Relaxed structures from a DFT study of interstitial H near the interface of HfO2/SiO2 on Si(110)

They can include metastable forms and reference structures, such as a clean host or a free molecule. Learned potentials proposed many of the starting structures, and made any amorphous part.

A periodic cell (H5Hf34O130Si122, charge +1), relaxed in r2SCAN:
291
Lattice="10.8885 0 0 0 11.549 0 -0.6497 0.8591 35.8661" pbc="T T T"
Si 6.672 7.979 0.24
Si 2.53 9.877 0.241
Si 6.716 3.981 0.326
Si 2.387 5.887 0.251
Si 7.991 6.008 0.256
Si 1.154 7.931 0.337
Si 7.845 10.049 0.333
Si 2.537 2.175 0.42
Si 1.204 0.246 0.516
Si 6.425 0.395 0.51
Si 8.044 2.055 0.472
Si 1.068 3.98 0.559
Si 3.918 5.979 2.118
Si 5.284 7.928 2.18
Si 3.855 9.815 2.224
Si 3.915 2.197 2.32
Si 5.341 4.082 2.27
Si 9.291 5.996 2.261
Si 10.673 7.937 2.278
Si 9.278 9.876 2.262
Si 5.153 0.216 2.409
Si 10.734 0.187 2.415
Si 9.383 2.104 2.381
Si 10.636 4.067 2.448
Si 2.553 6.001 4.123
Si 7.961 2.129 4.25
Si 2.515 2.173 4.224
Si 6.638 4.082 4.227
Si 7.977 6.012 4.207
Si 1.151 7.91 4.202
Si 6.59 7.912 4.161
Si 2.533 9.809 4.194
Si 7.966 9.827 4.217
Si 1.212 0.203 4.278
Si 6.609 0.202 4.252
Si 1.171 4.098 4.296
Si 10.701 0.209 6.15
Si 3.902 2.151 6.131
Si 5.257 4.076 6.13
Si 3.885 5.993 6.098
Si 9.335 6.002 6.136
Si 5.25 7.907 6.095
Si 3.904 9.828 6.125
Si 9.336 9.828 6.146
Si 5.248 0.215 6.154
Si 9.344 2.142 6.172
Si 10.698 4.08 6.218
Si 10.714 7.909 6.151
Si 1.204 0.208 8.024
Si 7.964 5.998 8.043
Si 6.586 7.904 8.027
Si 6.606 0.219 8.072
Si 2.55 2.145 8.061
Si 7.976 2.144 8.102
Si 1.187 4.064 8.139
Si 6.613 4.065 8.058
Si 2.556 5.978 8.073
Si 1.205 7.917 8.064
Si 2.561 9.836 8.07
Si 7.95 9.825 8.066
Si 9.391 6.01 9.911
Si 10.675 11.743 9.865
Si 9.382 2.137 10.013
Si 3.874 2.152 10.016
Si 5.292 4.041 10.007
Si 3.899 5.945 10.037
Si -0.161 7.932 9.972
Si 5.23 7.899 9.956
Si 3.893 9.84 10.036
Si 9.328 9.831 9.979
Si 5.25 11.768 9.993
Si -0.184 4.086 10.072
Si 1.105 11.746 11.748
Si 2.348 2.183 11.847
Si 6.838 4.033 11.812
Si 8.074 6.008 11.812
Si 6.687 7.888 11.784
Si 1.227 7.881 11.877
Si 8.016 9.836 11.949
Si 6.652 11.785 11.874
Si 8.097 2.071 11.989
Si 2.528 5.954 11.993
Si 2.503 9.858 11.974
Si 1.01 4.084 12.13
Si 5.351 4.108 13.534
Si 5.132 0.451 13.627
Si 3.808 2.352 13.602
Si 5.367 8.015 13.682
Si -0.136 11.723 13.707
Si 4.05 6.018 13.81
Si 9.271 6.01 13.82
Si -0.082 7.795 13.791
Si 9.484 9.7 13.845
Si 4.083 9.933 13.752
Si 9.22 1.909 14.121
Si 10.438 4.005 14.165
O 1.238 11.86 14.671
H 5.833 0.723 14.885
H 8.277 6.23 14.909
O 6.35 8.339 14.959
O 3.258 2.793 15.132
O 5.612 3.958 15.204
O 0.841 7.818 15.189
O 3.487 5.487 15.303
O 8.753 9.345 15.291
O 8.235 1.481 15.402
O 3.842 9.708 15.38
O 0.267 4.24 15.664
Si 4.086 4.039 15.848
Si 7.27 9.232 15.934
O 6.835 10.79 16.115
Si 1.25 11.545 16.245
O 0.422 10.164 16.4
Si 7.609 0.585 16.625
Si 0.918 8.632 16.575
Si 3.438 9.919 16.908
O 2.693 11.362 16.943
O 0.5 1.168 17.006
Si -0.107 4.515 17.203
O 2.409 8.689 17.21
O 4.038 3.926 17.44
O 9.429 5.405 17.362
O 7.192 8.488 17.352
O 6.528 1.419 17.527
O 8.785 11.653 17.64
O -0.062 8.023 17.68
O 1.091 5.261 18.007
O 10.43 3.186 18.052
O 4.531 9.928 18.105
Si 0.482 1.937 18.402
O 7.066 5.879 18.647
Si 8.658 5.759 18.716
O 1.944 2.314 19.014
Si 6.521 1.804 19.108
O 8.99 7.334 19.182
Hf 6.863 7.934 19.178
Si 10.488 8.011 19.237
O 7.321 3.165 19.346
Hf 3.653 3.721 19.352
Hf 9.129 11.144 19.494
O -0.101 1.017 19.643
Si 1.272 5.565 19.612
O 4.783 7.905 19.666
Si 4.231 9.481 19.656
O 5.011 2.06 19.754
O 2.86 5.597 19.86
O 7.719 9.626 19.882
O 7.265 0.614 19.974
O 0.605 7.003 19.994
O 10.386 9.453 19.972
O 9.014 4.987 20.098
O 2.732 9.792 20.127
O 0.602 4.386 20.489
O 5.036 4.769 20.509
Hf 7.015 4.549 20.73
O 5.226 10.124 20.756
O 6.71 6.715 21.019
Hf 1.627 1.465 21.067
O 3.004 2.961 21.147
Hf 4.498 6.631 21.404
O 9.044 11.297 21.539
Hf 6.921 10.755 21.597
O 3.193 12.029 21.781
Hf 10.115 4.665 21.929
Hf 4.609 2.101 21.963
O 3.103 7.962 22.029
O 0.737 11.202 21.993
O 6.409 3.056 22.065
O 9.56 7.439 22.092
Hf 2.501 9.996 22.135
Hf 10.004 9.428 22.224
O 8.092 5.021 22.544
O 7.807 9.205 22.595
O 5.68 12.012 22.629
O 9.464 2.867 22.68
O 1.033 2.161 22.83
O 3.415 5.573 22.802
Hf 7.747 7.123 22.811
O 0.957 8.781 22.946
O 0.533 5.552 23.011
O 5.616 7.396 23.107
Hf 10.156 0.875 23.224
Hf 1.8 6.983 23.454
O 3.778 2.881 23.725
Hf 7.604 2.912 23.746
O 3.805 10.026 23.754
O 8.259 0.975 23.915
O 9.804 10.486 23.891
O 6.004 4.687 24.449
Hf 4.035 4.817 24.522
Hf 4.889 8.494 24.607
O 6.309 10.129 24.63
Hf 4.996 11.681 24.569
Hf 1.927 2.288 24.729
O 6.074 1.881 24.806
O 8.356 6.747 24.764
O 3.338 7.126 24.852
O 0.206 1.139 25.016
O 3.152 0.765 25.261
O 2.096 4.27 25.272
O 0.691 6.813 25.38
Hf 8.301 10.561 25.398
O 7.991 3.524 25.647
Hf 7.174 5.45 26.004
O 5.888 7.084 25.997
O 9.763 9.255 26.021
Hf 9.808 7.371 26.124
O 8.875 12.049 26.506
O 3.917 5.408 26.643
O 4.529 9.236 26.598
O 5.295 11.803 26.64
Hf 6.495 2.335 26.743
Hf 1.781 5.683 26.789
O 1.625 2.049 26.884
O 7.403 9.819 27.063
Hf -0.098 12.073 27.051
O 4.433 2.554 27.188
O 8.597 6.153 27.349
Hf 3.283 0.786 27.399
O 6.267 4.269 27.402
Hf 4.482 7.337 27.447
O 1.756 10.84 27.379
O 0.168 4.68 27.602
O 2.463 7.546 27.609
Hf 5.759 10.197 27.904
O -0.121 7.43 28
Hf 1.135 9.042 28.252
Hf 4.43 4.172 28.401
O 6.826 1.654 28.548
O -0.402 1.766 28.499
O 2.49 4.564 28.472
O -0.487 10.461 28.47
Hf 1.085 3.041 28.666
O 5.377 8.498 28.936
Hf 9.796 5.687 28.957
O 4.945 6.05 29.011
O 4.314 11.421 29.018
O 2.65 1.827 29.275
O 8.045 11.291 29.671
O 8.31 4.614 29.752
Si 9.513 10.632 29.82
Si 7.316 1.156 29.989
O 1.728 8.936 30.08
O 0.291 4.299 30.212
O 4.71 3.277 30.299
O 9.22 9.155 30.307
Hf 4.111 1.108 30.587
Hf 5.392 7.203 30.607
O 8.356 2.186 30.661
O 9.805 6.729 30.655
O 6.038 0.907 30.943
O -0.459 11.474 30.856
O 7.266 7.483 31.012
Si 8.179 3.738 31.088
Si 8.817 7.88 31.183
O 4.003 8.36 31.354
Si 2.415 8.441 31.467
Si 0.035 3.795 31.712
Si 5.198 4.041 31.689
O 4.824 5.585 31.69
O 0.466 2.253 31.813
O 6.796 3.905 31.896
O 1.827 6.959 31.883
O 9.41 4.066 32.149
O 3.241 11.734 32.103
Si -0.241 0.805 32.171
O 9.008 8.334 32.728
O 2.016 9.415 32.685
O 4.393 3.117 32.791
O 1.17 4.569 32.813
O 9.239 1.037 32.916
Si 2.273 10.949 33.137
O 0.813 11.642 33.145
Si 1.311 6.288 33.228
H 1.674 3.964 33.44
O -0.203 6.582 33.601
Si 9.57 7.67 34.063
Si 4.271 3.107 34.418
Si 8.925 1.147 34.492
O 2.272 6.453 34.509
O 2.759 10.902 34.694
O 2.654 3.2 34.754
O 8.077 2.483 34.868
O 5.018 4.447 34.948
O 8.416 6.881 34.864
H 5.111 8.807 34.921
O 8.178 11.322 34.925
O 4.852 1.735 35.049
O -0.599 8.803 34.959
O -0.528 1.33 35.18
H -0.5 4.685 35.258

A periodic cell (H5Hf34O130Si122, charge +1), relaxed in r2SCAN:
291
Lattice="10.8885 0 0 0 11.549 0 -0.6497 0.8591 35.8661" pbc="T T T"
Si 8.067 6.072 0.201
Si 6.733 8.041 0.245
Si 6.774 4.036 0.282
Si 2.422 6.134 0.316
Si 2.5 9.957 0.298
Si 2.574 2.281 0.446
Si 1.058 8.093 0.439
Si 7.901 10.105 0.397
Si 1.232 0.363 0.512
Si 6.495 0.449 0.541
Si 8.11 2.116 0.486
Si 1.165 4.144 0.458
Si 5.376 4.178 2.236
Si 3.951 6.095 2.164
Si 5.343 8.013 2.192
Si 3.906 9.896 2.223
Si 3.944 2.293 2.342
Si 9.312 6.054 2.252
Si 9.284 9.968 2.336
Si 5.186 0.309 2.417
Si 10.75 0.274 2.406
Si 9.442 2.218 2.387
Si 10.73 4.172 2.384
Si 10.633 8.022 2.363
Si 7.998 2.223 4.248
Si 2.549 2.256 4.241
Si 6.652 4.162 4.218
Si 2.588 6.081 4.158
Si 8.002 6.077 4.204
Si 1.182 7.985 4.23
Si 6.63 7.99 4.179
Si 2.566 9.886 4.191
Si 1.246 0.283 4.263
Si 6.634 0.298 4.268
Si 1.204 4.18 4.284
Si 7.976 9.92 4.271
Si 10.733 0.281 6.144
Si 5.282 4.143 6.134
Si 3.915 6.062 6.125
Si 9.362 6.068 6.135
Si 5.278 7.976 6.105
Si 3.933 9.9 6.127
Si 5.272 0.293 6.168
Si 3.923 2.224 6.152
Si 9.372 2.214 6.176
Si 10.727 4.149 6.209
Si 10.739 7.978 6.17
Si 9.366 9.902 6.175
Si 1.228 0.268 8.026
Si 7.99 6.057 8.043
Si 6.613 7.965 8.035
Si 6.631 0.281 8.085
Si 2.571 2.207 8.076
Si 8.004 2.203 8.108
Si 1.208 4.124 8.14
Si 6.64 4.123 8.062
Si 2.579 6.036 8.092
Si 1.231 7.977 8.079
Si 2.587 9.897 8.072
Si 7.975 9.887 8.088
Si 10.698 0.242 9.87
Si 9.413 6.059 9.914
Si 5.273 0.269 10.003
Si 3.896 2.201 10.027
Si 9.405 2.184 10.021
Si 5.316 4.088 10.013
Si 5.252 7.947 9.96
Si -0.14 7.982 9.982
Si 3.916 9.89 10.041
Si 9.35 9.881 9.998
Si -0.164 4.135 10.072
Si 3.923 5.991 10.05
Si 6.858 4.071 11.822
Si 8.093 6.046 11.814
Si 6.706 7.927 11.788
Si 1.126 11.784 11.756
Si 2.366 2.222 11.852
Si 1.251 7.921 11.881
Si 6.672 11.824 11.886
Si 8.118 2.107 11.997
Si 2.546 5.99 12.002
Si 2.528 9.898 11.982
Si 8.033 9.874 11.964
Si 1.027 4.121 12.131
Si 5.368 4.141 13.544
Si 5.151 0.487 13.64
Si 3.825 2.386 13.606
Si 5.38 8.039 13.683
Si -0.117 11.738 13.715
Si 4.062 6.047 13.821
Si 9.29 6.032 13.822
Si -0.063 7.814 13.789
Si 4.107 9.966 13.763
Si 9.5 9.716 13.858
Si 9.236 1.924 14.13
Si 10.451 4.022 14.166
O 1.257 11.854 14.681
H 5.847 0.772 14.899
H 8.298 6.258 14.911
O 6.369 8.336 14.96
O 3.27 2.823 15.133
O 5.625 3.986 15.215
O 0.866 7.818 15.182
O 3.502 5.516 15.316
O 8.77 9.347 15.301
O 8.25 1.489 15.41
O 3.868 9.735 15.39
O 0.281 4.241 15.666
Si 4.098 4.065 15.857
Si 7.283 9.233 15.936
O 6.842 10.791 16.096
Si 1.258 11.534 16.256
O 0.434 10.15 16.407
Si 7.614 0.581 16.621
Si 0.939 8.62 16.575
Si 3.453 9.919 16.918
O 0.492 1.152 17.006
O 2.695 11.356 16.966
Si -0.103 4.499 17.204
O 2.431 8.68 17.204
O 4.042 3.934 17.447
O 9.43 5.385 17.357
O 7.196 8.493 17.356
O 6.527 1.401 17.526
O 8.783 11.635 17.638
O -0.039 7.995 17.673
O 10.426 3.169 18.048
O 1.095 5.238 18.014
O 4.543 9.918 18.118
Si 0.473 1.917 18.404
O 7.062 5.859 18.635
Si 8.654 5.736 18.708
O 1.937 2.29 19.013
Si 6.515 1.773 19.111
O 8.991 7.312 19.165
Hf 6.857 7.909 19.174
Si 10.491 7.983 19.226
O 7.32 3.132 19.348
Hf 3.648 3.69 19.354
Hf 9.123 11.112 19.488
O -0.112 0.994 19.641
Si 1.268 5.537 19.62
O 5.004 2.03 19.75
O 4.776 7.867 19.655
Si 4.233 9.445 19.66
O 2.854 5.566 19.877
O 7.722 9.591 19.894
O 7.256 0.578 19.974
O 0.601 6.977 19.996
O 10.387 9.423 19.961
O 9.004 4.966 20.093
O 2.734 9.756 20.127
O 0.591 4.359 20.491
O 5.031 4.739 20.505
Hf 7.008 4.519 20.725
O 5.233 10.068 20.768
O 6.705 6.688 21.013
Hf 1.623 1.426 21.063
O 2.998 2.925 21.148
Hf 4.487 6.594 21.403
O 9.047 11.258 21.531
Hf 6.923 10.72 21.605
O 3.188 11.989 21.779
Hf 10.103 4.643 21.927
Hf 4.597 2.063 21.971
O 3.09 7.918 22.023
O 0.734 11.157 21.978
O 6.397 3.017 22.052
O 9.551 7.389 22.081
Hf 2.495 9.955 22.133
Hf 10.008 9.38 22.209
O 8.075 4.985 22.54
O 7.822 9.173 22.613
O 5.663 11.966 22.617
O 9.455 2.839 22.671
O 1.022 2.111 22.826
O 3.411 5.534 22.811
Hf 7.736 7.086 22.809
O 0.95 8.736 22.944
O 0.527 5.513 23.014
O 5.61 7.359 23.105
Hf 10.14 0.837 23.197
Hf 1.794 6.941 23.46
O 3.753 2.835 23.73
Hf 7.59 2.866 23.728
O 3.792 9.972 23.755
O 8.233 0.923 23.868
O 9.819 10.446 23.875
O 5.986 4.628 24.436
Hf 4.018 4.764 24.531
Hf 4.876 8.442 24.615
O 6.297 10.073 24.597
Hf 4.992 11.624 24.559
Hf 1.909 2.231 24.736
O 6.044 1.835 24.772
O 8.338 6.701 24.761
O 3.323 7.092 24.858
O 0.165 1.102 25.002
O 3.141 0.691 25.248
O 2.07 4.209 25.278
Hf 8.299 10.461 25.339
O 0.679 6.745 25.39
O 7.968 3.456 25.639
Hf 7.163 5.386 26
O 5.863 7.006 25.987
O 9.81 9.188 25.993
Hf 9.792 7.298 26.128
O 8.815 11.948 26.474
O 3.878 5.352 26.65
O 4.538 9.177 26.618
O 5.327 11.735 26.634
Hf 6.453 2.278 26.71
Hf 1.747 5.603 26.808
O 1.6 1.954 26.872
O 7.407 9.636 26.966
Hf -0.14 11.986 27.005
O 4.376 2.48 27.152
O 8.585 6.063 27.348
O 1.689 10.758 27.33
Hf 3.264 0.698 27.372
O 6.212 4.211 27.364
Hf 4.478 7.269 27.444
O 0.139 4.588 27.592
O 2.451 7.49 27.638
Hf 5.84 10.113 27.902
O -0.129 7.338 27.996
Hf 1.086 8.979 28.182
Hf 4.397 4.08 28.398
O 10.304 10.339 28.426
O -0.453 1.661 28.453
O 2.456 4.447 28.467
O 6.685 1.688 28.559
Hf 1.028 2.938 28.679
O 5.489 8.387 28.91
Hf 9.776 5.571 28.985
O 4.909 5.969 29.009
O 4.276 11.301 28.986
O 2.594 1.679 29.253
O 7.809 11.166 29.439
O 8.272 4.497 29.727
Si 9.272 10.461 29.673
Si 7.184 1.06 29.936
O 1.719 8.996 30.04
O 8.869 8.99 30.112
O 0.187 4.167 30.167
O 4.606 3.159 30.294
Hf 4.01 0.939 30.562
O 8.281 2.017 30.609
Hf 5.417 7.098 30.6
O 9.797 6.684 30.652
O 10.072 11.253 30.819
O 5.941 0.775 30.925
Si 8.139 3.582 31.045
O 7.244 7.255 31.192
Si 8.764 7.791 31.177
O 4.098 8.446 31.248
Si 2.523 8.387 31.272
O 0.34 2.011 31.574
Si 0.01 3.621 31.7
Si 5.141 3.935 31.66
O 4.807 5.495 31.656
O 6.738 3.761 31.824
O 2.034 6.917 31.824
O 3.111 11.399 32.011
Si -0.41 12.189 32.043
O 9.353 3.869 32.1
O 1.049 4.301 32.728
O 9.06 8.434 32.652
O 4.375 3.043 32.807
O 1.961 9.072 32.764
O 9.176 0.99 32.92
O 0.641 11.337 32.942
Si 2.124 10.769 33.111
H 1.57 3.757 33.337
Si 1.585 7.335 33.316
O 0.061 7.024 33.625
Si 9.624 7.885 34.05
Si 4.329 3.095 34.432
Si 8.999 1.179 34.505
O 2.479 7.064 34.616
O 2.598 10.815 34.65
O 2.751 3.168 34.845
O 8.527 6.985 34.822
O 8.186 2.525 34.914
O 5.095 4.451 34.906
H 5.169 8.915 34.928
O 4.957 1.732 35.048
O 10.221 9.042 35.017
O 8.275 11.376 35.03
O -0.388 1.355 35.062
H -0.416 4.871 35.17

A periodic cell (H5Hf34O130Si122, charge -1), relaxed in r2SCAN:
291
Lattice="10.8885 0 0 0 11.549 0 -0.6497 0.8591 35.8661" pbc="T T T"
Si 2.358 5.833 0.179
Si 6.762 3.945 0.337
Si 8 5.989 0.272
Si 6.685 7.962 0.264
Si 2.53 9.766 0.284
Si 7.883 10.024 0.343
Si 1.119 7.873 0.367
Si 1.262 0.187 0.504
Si 6.469 0.363 0.534
Si 8.088 2.025 0.535
Si 2.574 2.135 0.476
Si 1.073 3.917 0.548
Si 3.899 5.942 2.082
Si 5.279 7.889 2.191
Si 5.329 4.046 2.259
Si 9.3 5.951 2.284
Si 10.675 7.881 2.316
Si 3.849 9.772 2.267
Si 9.314 9.841 2.274
Si 10.785 0.145 2.415
Si 5.15 0.177 2.414
Si 9.432 2.061 2.427
Si 3.907 2.157 2.39
Si 10.665 4.034 2.455
Si 2.57 5.967 4.119
Si 6.635 4.044 4.219
Si 7.977 5.969 4.218
Si 1.164 7.87 4.225
Si 6.598 7.873 4.164
Si 2.546 9.771 4.235
Si 7.975 9.793 4.215
Si 1.226 0.163 4.302
Si 6.615 0.165 4.252
Si 2.522 2.137 4.28
Si 7.968 2.093 4.26
Si 1.186 4.069 4.311
Si 5.266 4.042 6.134
Si 3.896 5.961 6.097
Si 9.337 5.969 6.146
Si 5.263 7.875 6.103
Si 5.259 0.182 6.163
Si 10.702 0.177 6.159
Si 3.912 2.118 6.168
Si 9.346 2.113 6.184
Si 10.704 4.051 6.225
Si 10.719 7.875 6.164
Si 3.916 9.794 6.154
Si 9.339 9.794 6.15
Si 6.592 7.875 8.036
Si 1.207 11.728 8.033
Si 2.556 2.116 8.086
Si 7.982 2.118 8.112
Si 1.193 4.037 8.146
Si 6.618 4.038 8.064
Si 2.564 5.951 8.073
Si 7.97 5.969 8.053
Si 1.21 7.888 8.075
Si 2.567 9.809 8.088
Si 7.957 9.796 8.073
Si 6.613 11.74 8.081
Si 9.395 5.986 9.919
Si 10.679 11.718 9.873
Si 3.878 2.127 10.035
Si 9.388 2.114 10.02
Si 5.295 4.018 10.012
Si 3.901 5.921 10.039
Si -0.156 7.908 9.98
Si 5.232 7.876 9.961
Si 9.332 9.806 9.986
Si 5.256 11.743 10.002
Si -0.178 4.064 10.077
Si 3.895 9.817 10.052
Si 6.841 4.013 11.816
Si 8.077 5.989 11.817
Si 6.689 7.869 11.787
Si 1.104 11.725 11.757
Si 2.348 2.162 11.859
Si 1.229 7.861 11.885
Si 6.657 11.765 11.883
Si 8.101 2.051 11.992
Si 2.532 5.934 11.996
Si 2.503 9.838 11.987
Si 8.02 9.815 11.956
Si 1.012 4.066 12.134
Si 5.355 4.091 13.535
Si 5.132 0.435 13.631
Si 3.809 2.336 13.607
Si 5.371 8.001 13.684
Si -0.138 11.709 13.713
Si 4.055 6.002 13.809
Si 9.272 5.997 13.823
Si -0.078 7.782 13.798
Si 4.083 9.917 13.759
Si 9.484 9.685 13.854
Si 9.217 1.897 14.122
Si 10.437 3.991 14.161
O 1.239 11.851 14.673
H 5.815 0.705 14.899
H 8.278 6.216 14.912
O 6.357 8.33 14.958
O 3.264 2.778 15.138
O 5.616 3.943 15.206
O 0.851 7.813 15.192
O 3.491 5.472 15.302
O 8.757 9.328 15.3
O 8.224 1.48 15.399
O 3.853 9.695 15.389
O 0.262 4.231 15.66
Si 4.09 4.026 15.852
Si 7.27 9.223 15.94
O 6.84 10.784 16.108
Si 1.253 11.543 16.249
O 0.427 10.159 16.403
Si 7.606 0.582 16.627
Si 0.923 8.627 16.579
Si 3.445 9.915 16.915
O 2.698 11.358 16.938
O 0.505 1.167 17.003
Si -0.123 4.511 17.196
O 2.412 8.687 17.215
O 9.409 5.397 17.343
O 4.043 3.918 17.44
O 7.182 8.484 17.355
O 6.522 1.411 17.527
O 8.789 11.654 17.629
O -0.061 8.016 17.674
O 10.419 3.179 18.04
O 1.069 5.268 17.991
O 4.538 9.931 18.107
Si 0.481 1.939 18.401
O 7.054 5.891 18.631
Si 8.644 5.764 18.7
O 1.941 2.322 19.005
Si 6.514 1.807 19.111
O 8.986 7.337 19.165
Hf 6.855 7.942 19.195
Si 10.484 8.008 19.234
O 7.311 3.174 19.328
Hf 3.66 3.725 19.361
Hf 9.126 11.141 19.49
O -0.103 1.017 19.634
Si 1.262 5.556 19.599
O 4.776 7.907 19.661
Si 4.238 9.486 19.663
O 5.009 2.064 19.752
O 2.847 5.588 19.835
O 7.727 9.632 19.87
O 7.267 0.619 19.969
O 0.6 6.998 19.985
O 10.392 9.453 19.956
O 9.006 4.992 20.077
O 2.744 9.819 20.125
O 0.587 4.379 20.468
O 5.033 4.793 20.5
Hf 7.008 4.559 20.719
O 5.251 10.116 20.75
O 6.72 6.728 21.008
Hf 1.626 1.468 21.069
O 3.005 2.968 21.14
Hf 4.504 6.65 21.432
O 9.048 11.3 21.522
Hf 6.929 10.772 21.614
O 3.193 12.042 21.79
Hf 10.111 4.684 21.918
Hf 4.6 2.126 21.998
O 6.404 3.072 22.044
O 3.099 7.976 22.007
O 0.739 11.206 21.976
O 9.568 7.434 22.079
Hf 2.505 10.008 22.143
Hf 10.013 9.433 22.218
O 8.085 5.032 22.527
O 7.826 9.206 22.575
O 5.672 12.022 22.605
O 9.466 2.894 22.665
O 1.028 2.173 22.814
O 3.416 5.587 22.8
Hf 7.754 7.13 22.817
O 0.96 8.79 22.94
O 0.546 5.549 22.988
O 5.625 7.418 23.096
Hf 10.15 0.893 23.216
Hf 1.796 6.988 23.457
O 3.762 2.914 23.722
Hf 7.597 2.938 23.735
O 3.802 10.028 23.75
O 8.246 0.997 23.864
O 9.806 10.499 23.868
O 5.995 4.707 24.434
Hf 4.028 4.853 24.55
Hf 4.901 8.507 24.627
O 6.317 10.132 24.573
Hf 5.004 11.69 24.565
O 6.056 1.909 24.746
Hf 1.92 2.309 24.739
O 8.36 6.757 24.753
O 3.348 7.144 24.823
O 0.197 1.146 24.989
O 3.156 0.773 25.228
O 2.086 4.295 25.268
O 0.698 6.823 25.349
Hf 8.303 10.534 25.388
O 7.974 3.538 25.632
Hf 7.171 5.466 26.017
O 5.876 7.093 25.989
O 9.774 9.245 25.985
Hf 9.824 7.365 26.135
O 8.877 12.026 26.468
O 3.893 5.439 26.642
O 4.546 9.262 26.592
O 5.352 11.83 26.601
Hf 6.444 2.362 26.71
O 1.604 2.048 26.846
Hf 1.757 5.706 26.815
O 7.397 9.762 27.005
Hf -0.092 12.056 27.031
O 4.402 2.591 27.12
O 8.596 6.155 27.336
Hf 3.278 0.798 27.376
O 6.228 4.301 27.381
O 1.747 10.852 27.372
Hf 4.48 7.355 27.467
O 0.15 4.673 27.555
O 2.473 7.575 27.61
Hf 5.793 10.204 27.918
O -0.082 7.407 27.981
Hf 1.142 9.064 28.302
Hf 4.4 4.174 28.417
O 6.784 1.744 28.52
O -0.418 1.755 28.451
O 2.463 4.573 28.466
O -0.516 10.438 28.451
Hf 1.046 3.048 28.669
O 5.419 8.5 28.921
O 4.327 11.429 28.926
Hf 9.783 5.668 28.989
O 4.889 6.059 29.023
O 2.664 1.855 29.185
O 7.972 11.303 29.502
O 8.262 4.629 29.733
Si 9.44 10.647 29.775
Si 7.294 1.177 29.934
O 0.19 4.293 30.128
O 1.735 9.019 30.104
O 4.691 3.313 30.298
O 9.096 9.193 30.3
Hf 4.114 1.11 30.53
O 8.351 2.184 30.599
O 9.76 6.778 30.624
Hf 5.35 7.202 30.646
O 10.281 11.542 30.799
O 6.047 0.889 30.903
Si 8.179 3.728 31.07
O 7.222 7.489 31.073
Si 8.771 7.908 31.2
O 4.001 8.396 31.331
Si 2.416 8.599 31.56
O 0.425 2.272 31.699
Si 0.065 3.859 31.713
Si 5.191 4.032 31.712
O 4.832 5.582 31.722
O 3.229 11.63 31.834
O 6.791 3.876 31.876
O 1.788 7.13 31.937
Si -0.271 0.839 32.127
O 9.397 4.071 32.106
O 1.111 4.689 32.625
O 9.012 8.354 32.739
O 2.116 9.611 32.727
O 4.415 3.085 32.805
O 9.221 1.115 32.917
O 0.706 11.565 33.059
Si 1.279 6.229 33.16
Si 2.336 11.24 33.239
O -0.201 6.612 33.671
H 2.654 1.068 33.781
Si 9.563 7.678 34.078
Si 4.345 3.062 34.435
Si 8.952 1.14 34.496
O 2.245 6.408 34.479
O 2.774 10.617 34.803
O 8.125 2.472 34.94
O 5.188 4.392 34.892
O 8.38 6.884 34.855
H 5.133 8.787 34.942
O 8.177 11.318 34.919
O 4.998 1.694 35.029
O 2.841 3.239 34.992
O 10.207 8.811 35.038
O -0.509 1.26 35.208
H -0.528 4.596 35.281
